Relaxed surfaces of InRu3Sc4 (P4/mmm)

Miller indices refer to the conventional cell with roughly a = 6.5 Å, c = 3.3 Å. A slab's termination, or an adsorbate's site, needn't be the most stable one. Unless it was free, the lattice is the bulk crystal's, which may come from another functional.

A (100) slab (2 In, 6 Ru and 8 Sc atoms), relaxed in r2SCAN with the first 8 atoms held:
16
Lattice="3.3141 0 0 0 6.5214 0 0 0 26.2127" pbc="T T F"
Ru 0 0 10.711
Ru 0 3.261 10.711
Sc 1.657 1.73 12.241
Sc 1.657 4.791 12.241
In 0 0 13.971
Ru 0 3.261 13.971
Sc 1.657 1.73 15.701
Sc 1.657 4.791 15.701
In 0 0 7.143
Ru 0 3.261 7.727
Sc 1.657 1.719 9.125
Sc 1.657 4.803 9.125
Ru 0 0 17.308
Ru 0 3.261 17.345
Sc 1.657 1.62 18.721
Sc 1.657 4.901 18.721

A (100) slab (4 In, 12 Ru and 16 Sc atoms), relaxed in r2SCAN:
32
Lattice="3.3141 0 0 0 13.0427 0 0 0 27.9427" pbc="T T F"
In 0 0.414 7.055
Ru 0 3.082 7.795
Sc 1.657 4.765 9.05
Sc 1.657 8.086 9.21
Sc 1.657 11.442 9.22
Sc 1.657 1.676 9.264
Ru 0 6.53 10.613
Ru 0 9.748 10.595
Ru 0 3.262 10.734
Ru 0 12.979 10.785
Sc 1.657 4.802 12.171
Sc 1.657 8.248 12.213
Sc 1.657 1.758 12.301
Sc 1.657 11.275 12.251
Ru 0 3.262 13.983
In 0 6.493 13.968
Ru 0 9.783 13.96
In 0 13.014 13.975
Sc 1.657 8.28 15.641
Sc 1.657 1.727 15.729
Sc 1.657 4.754 15.692
Sc 1.657 11.323 15.772
Ru 0 6.458 17.158
Ru 0 9.784 17.209
Ru 0 0.009 17.33
Ru 0 3.227 17.347
Sc 1.657 1.565 18.733
Sc 1.657 4.921 18.723
Sc 1.657 8.198 18.679
Sc 1.657 11.286 18.893
Ru 0 9.604 20.148
In 0 6.935 20.887

A (110) slab (3 In, 9 Ru and 12 Sc atoms), relaxed in r2SCAN with the first 8 atoms held:
24
Lattice="3.3141 0 0 0 9.2226 0 0 0 26.5693" pbc="T T F"
Sc 1.657 4.611 12.061
Ru 0 2.306 12.202
Ru 0 6.917 12.202
Sc 1.657 0 12.343
Ru 0 0 14.508
Sc 1.657 2.165 14.508
In 0 4.611 14.508
Sc 1.657 7.058 14.508
Sc 1.657 0 7.328
Sc 1.657 4.611 7.685
Ru 0 2.169 7.85
Ru 0 7.054 7.85
In 0 0 9.828
Ru 0 4.611 9.848
Sc 1.657 2.427 9.922
Sc 1.657 6.796 9.922
Sc 1.657 0 16.71
Ru 0 2.294 16.853
Sc 1.657 4.611 16.892
Ru 0 6.929 16.853
Ru 0 4.611 18.988
Sc 1.657 2.546 19.062
Sc 1.657 6.677 19.062
In 0 0 19.253

A (210) slab (4 In, 12 Ru and 16 Sc atoms), relaxed in r2SCAN with the first 12 atoms held:
32
Lattice="3.3141 0 0 0 14.5822 0 0 0 26.3874" pbc="T T F"
Sc 1.657 12.439 11.557
Sc 1.657 5.238 11.735
Ru 0 0 12.42
Ru 0 7.291 12.42
Sc 1.657 9.345 13.105
Sc 1.657 2.143 13.283
Ru 0 4.375 13.878
In 0 11.666 13.878
Sc 1.657 6.607 14.474
Sc 1.657 13.987 14.652
Ru 0 1.458 15.336
Ru 0 8.749 15.336
Sc 1.657 14.172 7.522
In 0 7.468 7.658
Ru 0 1.47 8.372
Sc 1.657 3.829 8.495
Sc 1.657 10.957 8.898
Ru 0 13.093 9.418
Ru 0 5.674 9.611
Sc 1.657 0.602 10.314
Sc 1.657 7.982 10.285
In 0 2.97 10.888
Ru 0 10.212 10.934
Sc 1.657 3.549 15.973
Sc 1.657 10.898 16.118
Ru 0 13.126 16.806
In 0 5.683 17.338
Sc 1.657 0.839 17.477
Sc 1.657 8.268 17.501
Ru 0 2.908 17.9
Ru 0 10.311 18.107
Sc 1.657 12.309 18.72

A (310) slab (5 In, 15 Ru and 20 Sc atoms), relaxed in r2SCAN with the first 20 atoms held:
40
Lattice="3.3141 0 0 0 20.6224 0 0 0 27.1473" pbc="T T F"
Sc 1.657 3.156 11.448
In 0 8.249 11.574
Ru 0 18.56 11.574
Sc 1.657 13.341 11.701
Sc 1.657 20.496 12.543
Ru 0 5.156 12.606
Ru 0 15.467 12.606
Sc 1.657 10.437 12.669
Sc 1.657 17.592 13.511
In 0 2.062 13.637
Ru 0 12.373 13.637
Sc 1.657 7.155 13.763
Sc 1.657 14.31 14.605
Sc 1.657 4.251 14.731
Ru 0 9.28 14.668
Ru 0 19.591 14.668
Sc 1.657 11.405 15.573
Ru 0 6.187 15.699
In 0 16.498 15.699
Sc 1.657 0.968 15.825
In 0 19.952 7.178
Sc 1.657 2.018 8.686
Ru 0 17.618 8.741
In 0 14.04 9.257
Ru 0 4.01 9.57
Sc 1.657 19.475 9.641
Sc 1.657 5.924 10.472
Ru 0 1.045 10.566
Sc 1.657 16.525 10.561
Ru 0 11.484 10.823
Sc 1.657 8.255 16.508
Ru 0 13.683 16.613
Sc 1.657 18.709 16.669
Ru 0 3.097 16.806
Sc 1.657 5.06 17.594
Ru 0 20.616 17.846
Sc 1.657 15.292 17.942
Ru 0 17.542 18.468
Sc 1.657 1.917 18.689
Sc 1.657 19.204 19.602
